Relaxed structures from a DFT study of Mg on Si's site next to interstitial C in SiC (P63mc); 4H polytype

They can include metastable forms, forms that only their symmetry keeps from distorting, and reference structures, such as a clean host or a free molecule. Many lattices were held, and may come from another functional. Learned potentials proposed many of the starting structures, and made any amorphous part.

A supercell with the defect (49 C, 1 Mg and 47 Si atoms), relaxed in r2SCAN:
97
Lattice="9.2337 5.3311 0 -9.2337 5.3311 0 0 5.3311 10.0772" pbc="T T T"
Si -4.62 2.673 0.002
Si -2.841 5.271 0.025
Si 0.065 5.324 0
Si 9.155 5.331 0.001
Si 1.523 7.982 0.01
Mg 4.623 2.93 0.072
Si -6.504 5.199 0.169
C -1.545 2.662 1.886
C 1.533 2.661 1.893
C -3.079 5.337 1.872
C 0.005 5.321 1.891
C 3.077 5.323 1.886
C 6.143 5.319 1.883
C -1.543 7.988 1.883
C 1.526 7.984 1.901
C 4.612 7.995 1.885
C -0.019 10.655 1.894
C -6.227 5.3 1.987
C -4.632 7.976 2.093
Si -0.002 1.772 2.52
Si -4.628 4.437 2.509
Si -1.531 4.433 2.526
Si 1.545 4.434 2.524
Si 4.607 4.42 2.548
Si -3.09 7.123 2.541
Si -0.012 7.094 2.521
Si 3.072 7.096 2.516
Si 6.153 7.097 2.507
Si -1.551 9.76 2.509
Si -6.165 7.117 2.563
Si 1.486 9.739 2.583
C -1.535 4.439 4.411
C 1.544 4.44 4.423
C -6.177 7.102 4.449
C -3.056 7.103 4.435
C 0.001 7.096 4.411
C 3.08 7.113 4.409
C 6.161 7.111 4.396
C -4.614 9.794 4.44
C -1.523 9.761 4.395
C 1.527 9.756 4.448
C 4.623 9.793 4.393
C 0.005 12.433 4.412
Si -3.07 5.34 5.037
Si 0.001 5.328 5.039
Si 3.078 5.338 5.034
Si -4.617 7.998 5.029
Si -1.53 7.991 5.04
Si 1.532 7.981 5.045
Si 4.621 8.024 5.001
Si 7.702 7.992 5.026
Si -3.05 10.655 4.987
Si 0.001 10.659 5.043
Si 3.074 10.666 5.042
Si -7.697 7.995 5.054
C 0.003 5.331 6.927
C -4.613 8.007 6.933
C -1.524 8.004 6.925
C 1.534 7.984 6.919
C 4.629 8.045 6.884
C -3.011 10.644 6.853
C -6.135 10.685 6.943
C 0.026 10.663 6.925
C 3.091 10.671 6.912
C 6.163 10.678 6.907
C -1.52 13.323 6.904
C 1.546 13.344 6.937
Si -4.535 11.586 7.298
Si -3.064 8.886 7.533
Si 6.197 8.912 7.549
Si -1.495 11.557 7.538
Si -1.54 6.229 7.552
Si 1.532 6.227 7.563
Si -6.149 8.9 7.565
Si 0.009 8.889 7.564
Si 3.05 8.904 7.555
Si 1.56 11.561 7.556
Si 4.624 11.553 7.55
Si 0.004 14.221 7.564
C -4.085 11.633 9.118
C -1.562 6.262 9.446
C -3.077 8.897 9.437
C 2.887 8.98 9.367
C 6.351 8.987 9.362
C -1.424 11.563 9.441
C 1.554 11.58 9.45
C 4.616 11.561 9.447
C 1.426 6.232 9.461
C -6.178 8.876 9.472
C -0.03 8.893 9.456
C 0.028 14.229 9.46
C -5.14 11.519 9.756
Si -1.536 8.004 10.074
Si 1.515 8.023 10.072
Si 3.063 10.665 10.057
Si 6.169 10.671 10.054
Si -1.513 13.352 10.061

A supercell with the defect (49 C, 1 Mg and 47 Si atoms), relaxed in HSE06:
97
Lattice="9.2337 5.3311 0 -9.2337 5.3311 0 0 5.3311 10.0772" pbc="T T T"
Si -4.62 2.67 0.002
Si -2.836 5.266 0.031
Si 0.066 5.324 0
Si 9.157 5.333 0
Si 1.52 7.979 0.009
Mg 4.62 2.925 0.074
Si -6.507 5.189 0.171
C -1.546 2.663 1.887
C 1.532 2.662 1.894
C -3.079 5.338 1.875
C 0.004 5.322 1.892
C 3.076 5.323 1.886
C 6.143 5.32 1.884
C -1.543 7.988 1.883
C 1.526 7.986 1.901
C 4.612 7.996 1.886
C -0.018 10.656 1.893
C -6.225 5.302 1.985
C -4.632 7.976 2.096
Si -0.002 1.774 2.52
Si -4.628 4.438 2.51
Si -1.531 4.433 2.528
Si 1.544 4.435 2.525
Si 4.607 4.421 2.55
Si -3.089 7.125 2.544
Si -0.013 7.096 2.521
Si 3.072 7.096 2.516
Si 6.153 7.097 2.507
Si -1.551 9.761 2.509
Si -6.167 7.118 2.565
Si 1.486 9.74 2.584
C -1.536 4.439 4.412
C 1.543 4.441 4.423
C -3.056 7.103 4.436
C 0 7.097 4.412
C 3.079 7.114 4.409
C 6.16 7.112 4.397
C -4.615 9.795 4.441
C -1.522 9.761 4.395
C 1.527 9.757 4.449
C 4.623 9.795 4.392
C 0.004 12.434 4.412
C -6.179 7.102 4.45
Si -3.07 5.341 5.037
Si 0.001 5.328 5.04
Si 3.076 5.338 5.033
Si -4.617 7.998 5.028
Si -1.53 7.992 5.041
Si 1.531 7.982 5.045
Si 4.621 8.026 4.998
Si 7.702 7.992 5.027
Si -3.049 10.655 4.986
Si 0.001 10.66 5.044
Si 3.074 10.667 5.042
Si -7.698 7.996 5.054
C 0.003 5.331 6.928
C -4.614 8.007 6.933
C -1.525 8.005 6.926
C 1.533 7.985 6.919
C 4.627 8.049 6.879
C -3.013 10.645 6.853
C -6.136 10.685 6.942
C 0.025 10.664 6.926
C 3.09 10.672 6.913
C 6.162 10.679 6.908
C -1.522 13.323 6.905
C 1.544 13.344 6.938
Si -4.538 11.59 7.285
Si -3.066 8.886 7.533
Si 6.196 8.913 7.55
Si -1.498 11.558 7.539
Si -1.54 6.23 7.553
Si 1.532 6.227 7.563
Si -6.151 8.899 7.565
Si 0.009 8.89 7.565
Si 3.049 8.906 7.556
Si 1.559 11.561 7.557
Si 4.623 11.554 7.551
Si 0.002 14.222 7.565
C -4.067 11.66 9.105
C -1.56 6.263 9.447
C -3.078 8.898 9.439
C 2.888 8.98 9.368
C 6.349 8.988 9.363
C -1.425 11.563 9.443
C 4.616 11.56 9.447
C 1.435 6.233 9.462
C -6.181 8.869 9.472
C -0.031 8.893 9.457
C 1.552 11.579 9.45
C 0.029 14.23 9.46
C -5.109 11.457 9.726
Si -1.537 8.004 10.074
Si 1.516 8.025 10.072
Si 3.061 10.665 10.055
Si 6.17 10.671 10.054
Si -1.513 13.354 10.062

A supercell with the defect (49 C, 1 Mg and 47 Si atoms), relaxed in PBEsol:
97
Lattice="9.2337 5.3311 0 -9.2337 5.3311 0 0 5.3311 10.0772" pbc="T T T"
Si -4.619 2.673 0.001
Si -2.843 5.273 0.024
Si 0.07 5.322 0.001
Si 9.151 5.329 0.001
Si 1.526 7.985 0.009
Mg 4.624 2.943 0.079
Si -6.506 5.198 0.168
C -1.546 2.661 1.886
C 1.533 2.659 1.893
C -3.079 5.337 1.873
C 0.005 5.319 1.891
C 3.077 5.322 1.886
C 6.142 5.318 1.884
C -1.542 7.986 1.883
C 1.527 7.984 1.9
C 4.612 7.995 1.885
C -0.019 10.654 1.893
C -6.226 5.299 1.99
C -4.632 7.975 2.101
Si -0.002 1.771 2.52
Si -4.627 4.438 2.508
Si -1.532 4.432 2.525
Si 1.545 4.433 2.525
Si -3.085 7.119 2.543
Si -0.012 7.093 2.52
Si 3.073 7.096 2.516
Si 6.152 7.097 2.507
Si -1.552 9.759 2.509
Si 4.607 4.424 2.552
Si -6.168 7.113 2.564
Si 1.485 9.737 2.583
C -1.536 4.438 4.41
C 1.544 4.439 4.423
C -6.178 7.101 4.449
C -3.055 7.102 4.436
C 0.001 7.095 4.41
C 3.08 7.113 4.409
C 6.16 7.111 4.396
C -4.615 9.795 4.443
C -1.521 9.759 4.394
C 1.527 9.755 4.449
C 4.623 9.794 4.391
C 0.005 12.432 4.411
Si -3.07 5.339 5.036
Si 0.001 5.327 5.039
Si 3.077 5.338 5.037
Si -4.617 7.997 5.026
Si -1.528 7.991 5.041
Si 1.532 7.979 5.044
Si 4.621 8.023 4.998
Si 7.702 7.991 5.025
Si -3.049 10.656 4.987
Si 0.001 10.659 5.044
Si 3.075 10.665 5.04
Si -7.698 7.995 5.054
C 0.002 5.329 6.926
C -4.614 8.006 6.931
C -1.523 8.003 6.926
C 1.534 7.982 6.918
C 4.627 8.048 6.881
C -3.008 10.642 6.855
C -6.136 10.684 6.946
C 0.027 10.663 6.926
C 3.092 10.67 6.911
C 6.162 10.677 6.907
C -1.521 13.321 6.903
C 1.545 13.343 6.938
Si -4.535 11.586 7.299
Si -3.065 8.884 7.532
Si 3.051 8.903 7.55
Si 6.195 8.91 7.545
Si -1.496 11.557 7.54
Si 4.624 11.553 7.55
Si -1.54 6.228 7.551
Si 1.531 6.225 7.563
Si -6.149 8.899 7.565
Si 0.01 8.889 7.564
Si 1.561 11.56 7.555
Si 0.002 14.22 7.564
C -4.075 11.654 9.12
C -1.565 6.263 9.445
C -3.08 8.897 9.436
C 2.883 8.981 9.365
C 6.356 8.987 9.36
C -1.419 11.563 9.441
C 1.557 11.58 9.449
C 4.616 11.561 9.446
C 1.421 6.233 9.459
C -6.174 8.875 9.469
C -0.03 8.892 9.456
C 0.029 14.229 9.46
C -5.146 11.542 9.759
Si -1.538 8.006 10.074
Si 1.513 8.019 10.073
Si 3.064 10.668 10.058
Si 6.167 10.674 10.056
Si -1.509 13.347 10.063

A supercell with the defect (49 C, 1 Mg and 47 Si atoms), relaxed in RPBE:
97
Lattice="9.2337 5.3311 0 -9.2337 5.3311 0 0 5.3311 10.0772" pbc="T T T"
Si -4.619 2.672 0.001
Si -2.841 5.273 0.024
Si 0.069 5.322 0.001
Si 9.151 5.33 0.001
Si 1.525 7.984 0.009
Mg 4.625 2.942 0.079
Si -6.509 5.196 0.17
C -1.546 2.661 1.886
C 1.533 2.659 1.893
C -3.08 5.337 1.873
C 0.005 5.319 1.891
C 3.077 5.322 1.886
C 6.142 5.318 1.884
C -1.543 7.986 1.882
C 1.527 7.983 1.9
C 4.612 7.994 1.885
C -0.02 10.654 1.893
C -6.226 5.299 1.992
C -4.632 7.975 2.1
Si -0.002 1.772 2.52
Si -4.627 4.437 2.508
Si -1.533 4.432 2.525
Si 1.545 4.433 2.525
Si -3.086 7.12 2.543
Si -0.012 7.093 2.52
Si 3.073 7.095 2.516
Si 6.152 7.097 2.507
Si -1.552 9.759 2.509
Si 4.606 4.423 2.552
Si -6.168 7.114 2.564
Si 1.484 9.737 2.583
C -1.536 4.438 4.41
C 1.544 4.44 4.423
C -6.179 7.101 4.45
C -3.055 7.102 4.435
C 0.001 7.095 4.41
C 3.08 7.113 4.409
C 6.16 7.111 4.396
C -4.615 9.795 4.442
C -1.521 9.759 4.394
C 1.527 9.755 4.45
C 4.623 9.794 4.391
C 0.004 12.433 4.411
Si -3.07 5.339 5.036
Si 0.001 5.327 5.039
Si 3.077 5.338 5.037
Si -4.617 7.997 5.026
Si -1.528 7.991 5.041
Si 1.532 7.979 5.044
Si 4.621 8.023 4.999
Si 7.702 7.991 5.025
Si -3.049 10.656 4.986
Si 0.001 10.659 5.044
Si 3.075 10.665 5.04
Si -7.698 7.995 5.054
C 0.002 5.33 6.926
C -4.613 8.007 6.931
C -1.523 8.004 6.926
C 1.534 7.982 6.918
C 4.627 8.049 6.882
C -3.008 10.642 6.854
C -6.136 10.684 6.945
C 0.027 10.663 6.925
C 3.092 10.671 6.912
C 6.162 10.677 6.907
C -1.521 13.322 6.903
C 1.546 13.344 6.938
Si -4.535 11.586 7.297
Si -3.065 8.884 7.532
Si 6.196 8.911 7.546
Si -1.496 11.557 7.539
Si 4.624 11.553 7.55
Si -1.54 6.228 7.551
Si 1.532 6.225 7.563
Si -6.149 8.9 7.564
Si 0.01 8.889 7.564
Si 3.051 8.903 7.551
Si 1.561 11.56 7.555
Si 0.002 14.221 7.564
C -4.076 11.651 9.118
C -1.565 6.264 9.445
C -3.081 8.897 9.436
C 2.885 8.98 9.366
C 6.355 8.988 9.36
C -1.419 11.564 9.44
C 1.556 11.581 9.449
C 4.616 11.561 9.446
C 1.422 6.234 9.458
C -6.174 8.875 9.469
C -0.03 8.893 9.456
C 0.029 14.229 9.459
C -5.146 11.534 9.761
Si -1.538 8.007 10.074
Si 1.514 8.02 10.072
Si 3.064 10.667 10.057
Si 6.168 10.673 10.055
Si -1.509 13.349 10.062
